Relaxed structures from a DFT study of these cases:
- the reaction O-H* + RuCp2 → O-Ru(C5H5)* + CpH (RuCp2 = bis(cyclopentadienyl)ruthenium) at a full inhibitor layer of bis(dimethylamino)dimethylsilane (bound by SiMe2(NMe2)2 + H* → SiC4H12N* + C2H7N; 2.1 per nm²), less one molecule per cell, on amorphous SiO2 with 4.1 OH per nm²
- bis(cyclopentadienyl)ruthenium adsorbed on a full inhibitor layer of bis(dimethylamino)dimethylsilane (bound by SiMe2(NMe2)2 + H* → SiC4H12N* + C2H7N; 2.1 per nm²), less one molecule per cell, on amorphous SiO2 with 4.1 OH per nm²
- the reaction O-[C4H12NSi]* + RuCp2 → O-Ru(C5H5)* + [C4H12NSi]C5H5 (RuCp2 = bis(cyclopentadienyl)ruthenium) at a full inhibitor layer of bis(dimethylamino)dimethylsilane (bound by SiMe2(NMe2)2 + H* → SiC4H12N* + C2H7N; 2.1 per nm²) on amorphous SiO2 with 4.1 OH per nm²
- the reaction O-[C4H12NSi]* + RuCp2 → O-Ru(C5H5)* + [C4H12NSi]C5H5 (RuCp2 = bis(cyclopentadienyl)ruthenium) at a full inhibitor layer of bis(dimethylamino)dimethylsilane (bound by SiMe2(NMe2)2 + H* → SiC4H12N* + C2H7N; 2.1 per nm²), less one molecule per cell, on amorphous SiO2 with 4.1 OH per nm²
- the reaction O-H* + RuCp2 → O-Ru(C5H5)* + CpH (RuCp2 = bis(cyclopentadienyl)ruthenium) at a full inhibitor layer of bis(dimethylamino)dimethylsilane (bound by SiMe2(NMe2)2 + H* → SiC4H12N* + C2H7N; 2.1 per nm²) on amorphous SiO2 with 4.1 OH per nm²
- bis(cyclopentadienyl)ruthenium adsorbed on a full inhibitor layer of bis(dimethylamino)dimethylsilane (bound by SiMe2(NMe2)2 + H* → SiC4H12N* + C2H7N; 2.1 per nm²) on amorphous SiO2 with 4.1 OH per nm²

They can include metastable forms and reference structures, such as a clean host or a free molecule. Learned potentials proposed many of the starting structures, and made any amorphous part.

A slab (C22H55N3O60RuSi32), relaxed in r2SCAN+rVV10 with the first 34 atoms held:
173
Lattice="12.0481 0 0 -0.1842 12.0409 0 0 0 30" pbc="T T F"
H 6.495 8.504 6
H 1.397 2.37 6.221
H 5.891 4.253 6.189
H 11.44 11.547 6.236
O 0.269 11.591 6.618
O 0.771 2.226 6.933
O 8.161 3.645 7.092
H 10.633 4.226 7.212
Si 6.606 3.958 7.436
Si 6.571 8.685 7.449
Si 0.771 0.764 7.654
O 7.192 10.182 7.744
H 2.94 4.14 7.884
Si 9.444 3.98 8.027
O 5.941 2.668 8.148
O 7.549 7.546 8.092
O 5.076 8.57 8.086
O 2.237 0.405 8.21
O 6.488 5.182 8.481
O 9.145 0.083 8.704
O 11.695 0.874 8.784
O 9.067 5.368 8.81
O 3.884 10.753 8.875
O 9.703 2.679 8.951
Si 7.654 6.183 8.968
Si 7.948 10.878 9.001
Si 3.326 0.06 9.346
Si 10.2 1.178 9.301
Si 4.285 9.267 9.312
O 8.806 9.659 9.647
O 2.968 8.441 9.835
O 6.863 11.426 10.101
O 5.329 9.28 10.562
O 2.308 11.819 10.685
Si 3.016 4.31 9.334
O 2.995 5.902 9.495
O 4.473 1.166 9.663
Si 5.366 2.518 9.667
O 4.387 3.753 9.988
O 1.803 3.612 10.151
O 7.317 6.465 10.521
Si 2.83 7.034 10.608
O 6.554 2.633 10.789
O 10.351 1.084 10.898
Si 9.191 9.487 11.22
O 1.402 6.798 11.351
O 10.663 10.045 11.488
O 11.749 3.265 11.557
O 4.122 7.049 11.606
Si 1.32 3.326 11.673
O 9.011 7.976 11.742
Si 7.095 11.502 11.702
O 9.078 3.165 11.842
Si 10.498 2.322 11.928
Si 4.966 8.415 11.925
O 7.992 0.86 12.009
Si 7.616 2.422 11.998
Si 7.664 7.094 11.963
Si 2.013 0.307 12.131
O 8.146 10.351 12.111
O 2 1.939 12.189
O 0.313 11.867 12.324
O 6.407 7.98 12.516
O 1.713 4.574 12.662
O 5.847 11.392 12.72
Si 1.172 6.11 12.821
Si 11.451 10.626 12.775
O 3.996 9.286 12.871
O 7.954 5.967 13.059
O 0.349 9.393 13.217
O 2.748 11.638 13.259
O 10.777 1.794 13.41
O 7.102 2.749 13.495
O 11.73 6.064 13.48
H 9.347 3.917 13.606
H 4.952 5.375 13.721
O 1.936 7.186 13.79
O 10.415 11.221 13.891
Si 3.369 10.311 13.963
H 7.883 10.23 14.18
Si 1.145 8.523 14.331
Si 5.959 11.332 14.377
Si 10.335 0.689 14.51
O 9.31 4.267 14.506
H 4.98 3.877 14.645
Si 8.537 5.7 14.552
H 2.692 2.152 14.709
C 4.752 4.942 14.706
O 8.772 0.984 14.784
O 7.165 10.354 14.811
Si 7.418 1.879 14.868
H 0.961 2.482 14.916
H 3.682 5.05 14.902
O 9.66 6.818 14.941
O 2.288 9.521 14.887
O 4.562 10.757 14.937
O 6.238 0.777 14.981
Si 11.263 6.56 14.993
H 5.731 8.087 15.043
O -0.007 7.97 15.32
C 1.895 2.291 15.449
O 7.369 5.645 15.647
O 11.171 0.885 15.844
H 2.145 3.195 16.023
Si 5.729 5.834 16.01
C 5.402 7.654 15.99
H 7.576 3.715 16.139
O 11.681 5.522 16.145
H 4.331 7.849 16.098
O 7.315 2.786 16.181
N 1.779 1.107 16.279
H 3.855 0.765 16.358
H 8.178 8.961 16.531
H 11.554 10.223 16.677
H 9.807 3.957 16.814
H 5.925 8.2 16.779
H 4.697 3.316 16.877
Si 0.297 0.558 16.96
C 2.994 0.841 17.032
H 1.224 10.384 17.017
H 4.79 10.25 17.268
C 0.238 10.77 17.276
H 9.11 11.375 17.266
C 8.486 9.24 17.525
N 5.384 5.185 17.552
H 2.356 5.366 17.646
H 2.734 11.938 17.574
H 3.216 1.629 17.767
C 4.97 3.817 17.803
Si 11.94 5.636 17.787
H 1.571 3.804 17.942
C 9.567 4.107 17.865
H 8.615 4.659 17.937
C 8.984 10.521 17.915
H 6.105 0.543 17.993
H 0.841 7.918 17.968
H 11.126 7.979 18.01
C 1.54 4.868 18.18
H 9.401 3.117 18.309
H 5.768 3.229 18.274
C -0.051 7.41 18.34
H 0.034 10.518 18.318
C 5.13 10.504 18.259
H 11.725 2.52 18.371
C 11.828 1.442 18.514
H 4.099 3.806 18.469
N 10.641 4.802 18.535
H 5.965 6.923 18.594
C 5.723 11.745 18.645
H 8.158 7.371 18.71
C 8.459 8.407 18.684
C 5.695 5.885 18.783
H 10.867 1.059 18.866
Ru 7.152 10.14 19.009
H 0.514 1.274 19.308
H 1.744 4.968 19.25
H 6.528 5.409 19.322
C 9.274 10.474 19.314
H -0.027 7.462 19.432
C 5.053 9.672 19.417
H 4.827 5.877 19.456
H 4.634 8.678 19.456
C 8.945 9.168 19.79
H 9.668 11.281 19.912
C 10.461 4.873 19.968
C 6.013 11.678 20.042
H 9.547 5.423 20.238
H 10.386 3.868 20.405
H 11.303 5.379 20.447
C 5.6 10.396 20.52
H 6.652 0.418 20.633
H 9.054 8.816 20.804
H 5.678 10.042 21.536

A slab (C22H55N3O60RuSi32), relaxed in r2SCAN+rVV10 with the first 34 atoms held:
173
Lattice="12.0481 0 0 -0.1842 12.0409 0 0 0 30" pbc="T T F"
H 6.495 8.504 6
H 1.397 2.37 6.221
H 5.891 4.253 6.189
H 11.44 11.547 6.236
O 0.269 11.591 6.618
O 0.771 2.226 6.933
O 8.161 3.645 7.092
H 10.633 4.226 7.212
Si 6.606 3.958 7.436
Si 6.571 8.685 7.449
Si 0.771 0.764 7.654
O 7.192 10.182 7.744
H 2.94 4.14 7.884
Si 9.444 3.98 8.027
O 5.941 2.668 8.148
O 7.549 7.546 8.092
O 5.076 8.57 8.086
O 2.237 0.405 8.21
O 6.488 5.182 8.481
O 9.145 0.083 8.704
O 11.695 0.874 8.784
O 9.067 5.368 8.81
O 3.884 10.753 8.875
O 9.703 2.679 8.951
Si 7.654 6.183 8.968
Si 7.948 10.878 9.001
Si 3.326 0.06 9.346
Si 10.2 1.178 9.301
Si 4.285 9.267 9.312
O 8.806 9.659 9.647
O 2.968 8.441 9.835
O 6.863 11.426 10.101
O 5.329 9.28 10.562
O 2.308 11.819 10.685
Si 3.007 4.295 9.335
O 3.006 5.891 9.47
O 4.472 1.163 9.66
Si 5.365 2.515 9.668
O 4.378 3.743 9.99
O 1.796 3.607 10.17
O 7.31 6.464 10.516
Si 2.848 7.024 10.579
O 6.534 2.622 10.802
O 10.35 1.097 10.903
Si 9.191 9.475 11.213
O 1.414 6.803 11.301
O 10.674 10.024 11.442
O 11.732 3.254 11.59
O 4.14 7.036 11.575
Si 1.297 3.319 11.689
O 9.018 7.966 11.736
Si 7.097 11.487 11.705
O 9.046 3.157 11.812
Si 4.985 8.394 11.916
O 7.977 0.848 12.019
Si 10.456 2.336 11.956
Si 7.609 2.417 12.004
Si 7.687 7.063 11.961
Si 2.008 0.303 12.131
O 8.148 10.335 12.11
O 1.989 1.936 12.227
O 0.311 11.854 12.324
O 6.416 7.937 12.523
O 1.675 4.586 12.663
Si 11.444 10.603 12.735
O 5.849 11.354 12.728
Si 1.142 6.131 12.758
O 4.003 9.251 12.869
O 8.026 5.908 13.014
O 0.337 9.373 13.197
H 5.013 5.651 13.295
O 11.664 6.182 13.312
O 2.74 11.614 13.256
O 10.742 1.768 13.435
O 7.064 2.703 13.504
O 1.91 7.167 13.769
O 10.369 11.175 13.821
H 5.19 4.009 13.898
Si 3.357 10.276 13.946
C 4.832 5.006 14.155
H 3.749 4.961 14.29
Si 1.127 8.508 14.316
H 7.858 10.174 14.276
Si 5.924 11.298 14.382
Si 10.278 0.623 14.47
Si 8.5 5.743 14.561
O 8.713 0.9 14.761
O 9.188 4.298 14.774
Si 7.378 1.817 14.859
Si 11.254 6.566 14.867
O 9.662 6.845 14.892
O 2.275 9.494 14.873
O 7.108 10.312 14.866
O 4.533 10.716 14.946
O 6.173 0.747 14.988
O -0.017 7.951 15.315
H 8.779 3.774 15.488
O 7.234 5.989 15.523
H 5.203 8.096 15.642
Si 5.621 5.689 15.679
O 11.773 5.413 15.839
O 11.092 0.704 15.852
H 4.109 3.238 15.939
H 3.742 7.229 16.117
H 1.604 0.87 16.214
O 7.476 2.755 16.158
C 4.827 7.259 16.238
H 10.25 9.544 16.155
H 6.726 3.429 16.419
H 2.596 11.62 16.496
H 1.523 3.297 16.698
H 8.917 10.58 16.687
C 1.91 0.095 16.916
C 4.43 3.502 16.947
N 5.581 4.409 16.901
C 9.925 10.233 16.935
H 11.975 2.648 16.984
N 0.644 11.194 17.133
Si 11.049 11.697 17.135
H 6.782 10.153 17.248
H 5.05 7.493 17.28
C 0.673 3.336 17.382
Si 0.053 5.076 17.429
H 4.711 2.577 17.459
H 3.584 3.946 17.485
H 2.295 6.054 17.475
H 1.875 9.539 17.519
H 8.816 4.657 17.627
H 4.13 10.304 17.635
H 2.24 0.583 17.848
H 1.113 7.295 17.842
H 9.963 3.334 17.863
H 9.841 9.673 17.87
C 1.368 6.25 18.02
C 1.043 10.086 17.978
H 0.214 9.387 18.105
C 6.258 9.855 18.142
H 6.774 5.561 18.208
H 9.505 6.972 18.156
C 9.613 4.278 18.281
C 5.962 4.833 18.256
C 4.847 9.928 18.348
H 1.005 2.974 18.357
N 10.701 5.229 18.409
H 9.667 0.932 18.548
H 6.978 1.519 18.541
C 10.694 0.574 18.664
H 6.302 3.973 18.839
H 5.116 5.294 18.781
H 11.326 1.428 18.909
C 10.227 6.525 18.859
H 11.059 7.221 18.979
H 1.375 10.414 18.977
H 1.575 6.12 19.085
H 4.384 1.444 19.327
H 9.162 4.067 19.259
C 6.845 9.276 19.308
C 6.607 1.161 19.492
H 7.896 9.085 19.46
H 10.524 11.932 19.519
C 4.559 9.389 19.641
H 9.726 6.432 19.83
C 5.237 1.12 19.904
Ru 5.841 11.136 19.856
H 3.581 9.298 20.087
C 5.796 8.99 20.237
H 8.472 0.537 20.564
C 7.398 0.635 20.562
C 5.184 0.569 21.221
H 5.916 8.546 21.213
C 6.52 0.27 21.627
H 4.292 0.412 21.807
H 6.632 11.887 22.575

A slab (C22H55N3O60RuSi32), relaxed in r2SCAN+rVV10 with the first 34 atoms held:
173
Lattice="12.0481 0 0 -0.1842 12.0409 0 0 0 30" pbc="T T F"
H 6.495 8.504 6
H 1.397 2.37 6.221
H 5.891 4.253 6.189
H 11.44 11.547 6.236
O 0.269 11.591 6.618
O 0.771 2.226 6.933
O 8.161 3.645 7.092
H 10.633 4.226 7.212
Si 6.606 3.958 7.436
Si 6.571 8.685 7.449
Si 0.771 0.764 7.654
O 7.192 10.182 7.744
H 2.94 4.14 7.884
Si 9.444 3.98 8.027
O 5.941 2.668 8.148
O 7.549 7.546 8.092
O 5.076 8.57 8.086
O 2.237 0.405 8.21
O 6.488 5.182 8.481
O 9.145 0.083 8.704
O 11.695 0.874 8.784
O 9.067 5.368 8.81
O 3.884 10.753 8.875
O 9.703 2.679 8.951
Si 7.654 6.183 8.968
Si 7.948 10.878 9.001
Si 3.326 0.06 9.346
Si 10.2 1.178 9.301
Si 4.285 9.267 9.312
O 8.806 9.659 9.647
O 2.968 8.441 9.835
O 6.863 11.426 10.101
O 5.329 9.28 10.562
O 2.308 11.819 10.685
Si 3.004 4.294 9.335
O 3.002 5.891 9.468
O 4.472 1.163 9.661
Si 5.362 2.516 9.665
O 4.375 3.743 9.991
O 1.793 3.602 10.167
O 7.311 6.463 10.518
Si 2.85 7.024 10.578
O 6.537 2.629 10.79
O 10.349 1.097 10.905
Si 9.194 9.474 11.213
O 1.415 6.806 11.299
O 10.681 10.015 11.443
O 11.732 3.252 11.596
O 4.142 7.031 11.574
Si 1.298 3.317 11.689
O 9.017 7.966 11.739
Si 7.1 11.488 11.705
O 9.047 3.159 11.809
Si 4.985 8.393 11.914
O 7.966 0.855 12.019
Si 10.455 2.336 11.958
Si 7.606 2.426 11.995
Si 7.684 7.064 11.963
Si 2.007 0.3 12.132
O 8.158 10.344 12.108
O 1.988 1.934 12.229
O 0.309 11.852 12.33
O 6.414 7.939 12.524
O 1.681 4.587 12.658
Si 11.44 10.603 12.74
O 5.855 11.341 12.731
Si 1.147 6.13 12.754
O 4.002 9.248 12.866
O 8.016 5.912 13.023
O 0.327 9.379 13.225
O 11.669 6.182 13.306
O 2.739 11.608 13.255
O 10.736 1.769 13.44
O 7.048 2.728 13.487
H 4.886 5.714 13.469
O 1.913 7.165 13.767
O 10.35 11.179 13.812
Si 3.359 10.271 13.945
H 5.127 4.061 14.024
C 4.77 5.047 14.325
Si 1.13 8.503 14.326
H 7.897 10.237 14.373
Si 5.926 11.305 14.384
Si 10.254 0.624 14.468
H 3.698 4.981 14.527
Si 8.511 5.734 14.561
O 8.688 0.91 14.745
O 9.208 4.289 14.748
Si 7.357 1.84 14.838
Si 11.262 6.553 14.864
O 9.671 6.839 14.89
O 2.286 9.483 14.875
O 7.101 10.33 14.906
O 4.535 10.714 14.943
O 6.152 0.769 14.962
O -0.005 7.931 15.328
H 8.812 3.764 15.467
O 7.267 5.967 15.553
H 5.298 8.119 15.645
O 11.777 5.386 15.822
Si 5.658 5.714 15.802
O 11.045 0.686 15.866
H 1.574 0.801 16.012
H 10.163 9.61 15.984
O 7.483 2.772 16.137
H 4.165 3.212 16.186
C 4.975 7.347 16.352
H 3.884 7.363 16.382
H 2.608 11.618 16.405
H 6.759 3.431 16.458
H 1.604 3.28 16.653
C 1.896 0.087 16.771
H 0.008 2.617 16.924
C 9.947 10.167 16.897
H 8.898 10.479 16.875
N 5.645 4.453 17.039
N 0.665 11.154 17.03
Si 11.061 11.639 17.108
C 4.498 3.548 17.168
C 0.748 3.307 17.331
H 2.32 6.07 17.312
H 5.35 7.645 17.333
H 4.868 11.365 17.328
Si 0.113 5.041 17.396
H 7.526 0.382 17.519
H 1.996 9.609 17.521
H 8.917 4.583 17.617
H 2.19 0.651 17.671
H 4.794 2.663 17.743
H 3.655 4.022 17.686
H 10.051 9.469 17.731
H 1.15 7.269 17.831
H 10.065 3.267 17.897
C 1.44 6.224 17.942
C 1.113 10.112 17.935
H 9.58 6.908 18.138
H 7.433 8.619 18.137
H 0.331 9.361 18.067
C 5.285 11.852 18.196
C 6.781 0.367 18.299
H 1.078 2.94 18.305
C 9.706 4.219 18.291
H 6.943 5.581 18.267
C 6.125 4.866 18.364
N 10.789 5.177 18.419
C 10.791 0.47 18.692
H 9.74 0.772 18.684
H 11.401 1.355 18.876
H 6.491 3.994 18.916
C 10.301 6.475 18.851
H 1.388 10.498 18.931
H 5.324 5.334 18.952
H 1.736 6.054 18.98
H 11.126 7.18 18.97
C 7.236 8.883 19.166
H 9.24 4.028 19.267
C 4.808 0.009 19.447
H 5.128 8.184 19.496
H 10.74 11.834 19.542
C 6.929 0.912 19.612
H 3.619 11.739 19.687
H 9.791 6.392 19.819
H 9.149 9.857 19.809
Ru 6.387 10.801 19.758
C 6.018 8.657 19.882
H 7.809 1.403 20.001
C 8.145 9.543 20.05
C 5.71 0.689 20.322
C 6.177 9.177 21.203
H 5.506 0.984 21.341
C 7.491 9.725 21.307
H 5.432 9.158 21.985
H 7.917 10.194 22.181

A slab (C12H45N3O60Si32), relaxed in r2SCAN+rVV10 with the first 34 atoms held:
152
Lattice="12.0481 0 0 -0.1842 12.0409 0 0 0 27.5" pbc="T T F"
H 6.495 8.504 6
H 1.397 2.37 6.221
H 5.891 4.253 6.189
H 11.44 11.547 6.235
O 0.269 11.591 6.618
O 0.771 2.226 6.933
O 8.161 3.645 7.092
H 10.633 4.226 7.212
Si 6.606 3.958 7.436
Si 6.571 8.685 7.449
Si 0.771 0.764 7.654
O 7.192 10.182 7.743
H 2.94 4.14 7.884
Si 9.444 3.98 8.027
O 5.941 2.668 8.148
O 7.549 7.546 8.092
O 5.076 8.57 8.086
O 2.237 0.405 8.21
O 6.488 5.182 8.481
O 9.145 0.083 8.704
O 11.695 0.874 8.784
O 9.067 5.368 8.81
O 3.884 10.753 8.875
O 9.703 2.679 8.951
Si 7.654 6.183 8.968
Si 7.948 10.878 9
Si 3.326 0.06 9.347
Si 10.2 1.178 9.301
Si 4.285 9.267 9.312
O 8.806 9.659 9.647
O 2.968 8.441 9.835
O 6.863 11.426 10.101
O 5.329 9.28 10.562
O 2.308 11.819 10.685
Si 3.007 4.294 9.334
O 3.013 5.891 9.465
O 4.473 1.162 9.661
Si 5.364 2.515 9.666
O 4.376 3.741 9.992
O 1.794 3.606 10.167
O 7.309 6.462 10.517
Si 2.853 7.022 10.574
O 6.535 2.627 10.797
O 10.347 1.096 10.904
Si 9.191 9.472 11.213
O 1.417 6.801 11.291
O 10.677 10.013 11.444
O 11.73 3.252 11.591
O 4.142 7.033 11.575
Si 1.296 3.316 11.686
O 9.013 7.964 11.739
Si 7.097 11.487 11.706
O 9.044 3.157 11.818
Si 4.983 8.395 11.915
O 7.968 0.852 12.021
Si 10.455 2.335 11.957
Si 7.604 2.421 12.003
Si 7.681 7.064 11.963
Si 2.005 0.299 12.131
O 8.153 10.339 12.108
O 1.985 1.933 12.226
O 0.308 11.85 12.323
O 6.413 7.941 12.525
O 1.678 4.584 12.658
Si 1.147 6.129 12.747
Si 11.442 10.6 12.737
O 5.853 11.346 12.733
O 4 9.251 12.866
O 8.007 5.911 13.023
O 0.333 9.374 13.212
O 11.665 6.186 13.29
O 2.734 11.61 13.258
O 10.745 1.765 13.436
O 7.047 2.715 13.498
H 4.898 5.779 13.475
O 1.913 7.162 13.761
O 10.36 11.173 13.817
Si 3.356 10.273 13.947
H 5.13 4.12 14.012
C 4.774 5.104 14.323
Si 1.131 8.501 14.319
H 7.864 10.179 14.311
Si 5.925 11.294 14.388
Si 10.269 0.619 14.466
H 3.7 5.038 14.516
Si 8.511 5.733 14.558
O 8.704 0.907 14.745
O 9.202 4.287 14.748
Si 7.368 1.822 14.847
Si 11.263 6.553 14.848
O 9.673 6.835 14.882
O 2.283 9.481 14.874
O 7.102 10.31 14.886
O 4.531 10.714 14.946
O 6.166 0.751 14.982
O -0.008 7.93 15.318
H 8.804 3.761 15.466
O 7.276 5.971 15.56
H 5.331 8.152 15.72
O 11.781 5.38 15.798
Si 5.666 5.741 15.809
O 11.07 0.689 15.857
H 1.638 0.749 16.078
O 7.488 2.757 16.148
H 4.129 3.273 16.129
H 10.186 9.541 16.15
H 6.761 3.423 16.436
C 5.012 7.366 16.411
H 3.922 7.393 16.463
H 2.618 11.535 16.534
H 1.621 3.268 16.558
H 8.879 10.568 16.753
C 1.906 0.032 16.854
H 0.035 2.608 16.88
N 5.637 4.452 17.017
C 9.897 10.22 16.953
C 4.472 3.57 17.12
N 0.636 11.131 17.07
Si 11.048 11.667 17.125
C 0.789 3.294 17.265
H 2.373 6.04 17.258
Si 0.159 5.028 17.358
H 5.409 7.629 17.394
H 1.885 9.506 17.505
H 8.968 4.641 17.613
H 4.746 2.661 17.665
H 3.64 4.045 17.655
H 1.206 7.254 17.743
H 2.171 0.595 17.764
H 10.086 3.29 17.837
C 1.492 6.212 17.882
H 9.856 9.646 17.883
C 1.032 10.04 17.94
H 0.213 9.328 18.052
H 1.149 2.921 18.225
H 9.688 6.926 18.225
C 9.753 4.235 18.266
C 6.128 4.818 18.349
H 6.959 5.519 18.266
N 10.862 5.161 18.415
H 9.752 0.916 18.631
C 10.783 0.556 18.678
H 11.429 1.415 18.863
H 6.488 3.927 18.873
H 1.785 6.067 18.924
C 10.414 6.452 18.905
H 1.333 10.382 18.944
H 5.338 5.279 18.956
H 11.257 7.133 19.029
H 9.294 4.02 19.239
H 10.674 11.932 19.543
H 9.929 6.341 19.882

A slab (C12H45N3O60Si32), relaxed in r2SCAN+rVV10 with the first 34 atoms held:
152
Lattice="12.0481 0 0 -0.1842 12.0409 0 0 0 27.5" pbc="T T F"
H 6.495 8.504 6
H 1.397 2.37 6.221
H 5.891 4.253 6.189
H 11.44 11.547 6.235
O 0.269 11.591 6.618
O 0.771 2.226 6.933
O 8.161 3.645 7.092
H 10.633 4.226 7.212
Si 6.606 3.958 7.436
Si 6.571 8.685 7.449
Si 0.771 0.764 7.654
O 7.192 10.182 7.743
H 2.94 4.14 7.884
Si 9.444 3.98 8.027
O 5.941 2.668 8.148
O 7.549 7.546 8.092
O 5.076 8.57 8.086
O 2.237 0.405 8.21
O 6.488 5.182 8.481
O 9.145 0.083 8.704
O 11.695 0.874 8.784
O 9.067 5.368 8.81
O 3.884 10.753 8.875
O 9.703 2.679 8.951
Si 7.654 6.183 8.968
Si 7.948 10.878 9
Si 3.326 0.06 9.347
Si 10.2 1.178 9.301
Si 4.285 9.267 9.312
O 8.806 9.659 9.647
O 2.968 8.441 9.835
O 6.863 11.426 10.101
O 5.329 9.28 10.562
O 2.308 11.819 10.685
Si 3.014 4.301 9.333
O 2.99 5.895 9.483
O 4.473 1.167 9.663
Si 5.365 2.519 9.664
O 4.387 3.753 9.989
O 1.808 3.59 10.153
O 7.311 6.47 10.517
Si 2.836 7.028 10.594
O 6.562 2.643 10.772
O 10.349 1.082 10.901
Si 9.193 9.489 11.222
O 1.405 6.793 11.332
O 10.664 10.047 11.506
O 11.761 3.249 11.572
O 4.13 7.037 11.588
Si 1.333 3.309 11.678
O 9.01 7.976 11.738
Si 7.095 11.497 11.704
O 9.083 3.161 11.847
Si 10.501 2.315 11.937
Si 4.967 8.405 11.918
O 7.971 0.866 12.011
Si 7.611 2.431 11.99
Si 7.662 7.097 11.957
Si 2.023 0.295 12.143
O 8.158 10.36 12.11
O 2.012 1.928 12.215
O 0.322 11.857 12.344
O 6.407 7.981 12.515
O 1.737 4.569 12.649
O 5.854 11.36 12.726
Si 1.19 6.102 12.799
Si 11.44 10.632 12.799
O 3.989 9.26 12.868
O 7.937 5.955 13.042
O 0.316 9.389 13.264
O 2.769 11.615 13.254
O 10.771 1.795 13.426
O 7.072 2.784 13.472
O 11.747 6.046 13.451
H 9.342 3.913 13.587
H 4.874 5.474 13.832
O 1.95 7.181 13.765
O 10.403 11.241 13.913
Si 3.383 10.29 13.964
Si 1.157 8.505 14.333
H 7.982 10.362 14.37
Si 5.959 11.331 14.383
Si 10.284 0.709 14.526
O 9.319 4.272 14.484
Si 8.548 5.705 14.523
O 8.715 1.007 14.746
Si 7.361 1.905 14.844
H 2.372 2.722 14.805
H 4.916 3.974 14.758
C 4.718 5.046 14.827
O 6.186 0.8 14.936
O 9.668 6.84 14.87
O 2.297 9.504 14.889
O 7.167 10.388 14.881
O 4.579 10.719 14.941
Si 11.26 6.536 14.952
H 0.628 2.765 15.119
H 3.663 5.183 15.079
H 5.833 8.148 15.085
O 0.034 7.907 15.335
C 1.601 2.537 15.56
O 7.413 5.651 15.651
H 3.757 1.059 15.833
O 11.031 0.913 15.917
N 1.664 1.148 16
H 7.527 3.735 16.124
O 11.6 5.475 16.111
Si 5.798 5.9 16.071
C 5.549 7.732 16.054
H 11.886 10.222 16.137
O 7.247 2.81 16.159
H 4.5 7.978 16.233
H 1.768 3.248 16.386
C 2.973 0.849 16.565
Si 0.291 0.53 16.849
H 9.904 3.684 16.752
H 6.148 8.258 16.799
H 2.865 11.836 16.835
H 4.367 3.616 17.026
C 0.153 10.729 17.048
H 1.126 10.335 17.341
H 3.192 1.452 17.462
N 5.548 5.243 17.625
H 1.85 6.699 17.738
H 9.689 7.253 17.742
C 9.754 3.734 17.829
Si 11.645 5.731 17.755
H 11.188 8.185 17.8
H 11.482 10.457 17.826
C 4.868 3.998 17.914
H 8.815 4.273 18.035
H 1.923 4.962 18.055
H 9.626 2.709 18.191
C 10.697 7.283 18.166
H 5.566 3.224 18.258
C 1.372 5.878 18.279
C 0.086 1.309 18.518
H 0.03 2.399 18.453
N 10.901 4.354 18.468
H 6.747 6.715 18.53
H 4.111 4.146 18.696
C 6.191 5.813 18.792
H 11.233 0.948 19.02
H 0.94 1.043 19.148
H 6.899 5.106 19.246
H 1.481 6.086 19.345
H 10.593 7.372 19.251
H 5.454 6.083 19.561
C 10.805 4.324 19.916
H 10.778 3.288 20.273
H 9.898 4.827 20.287
H 11.67 4.808 20.374
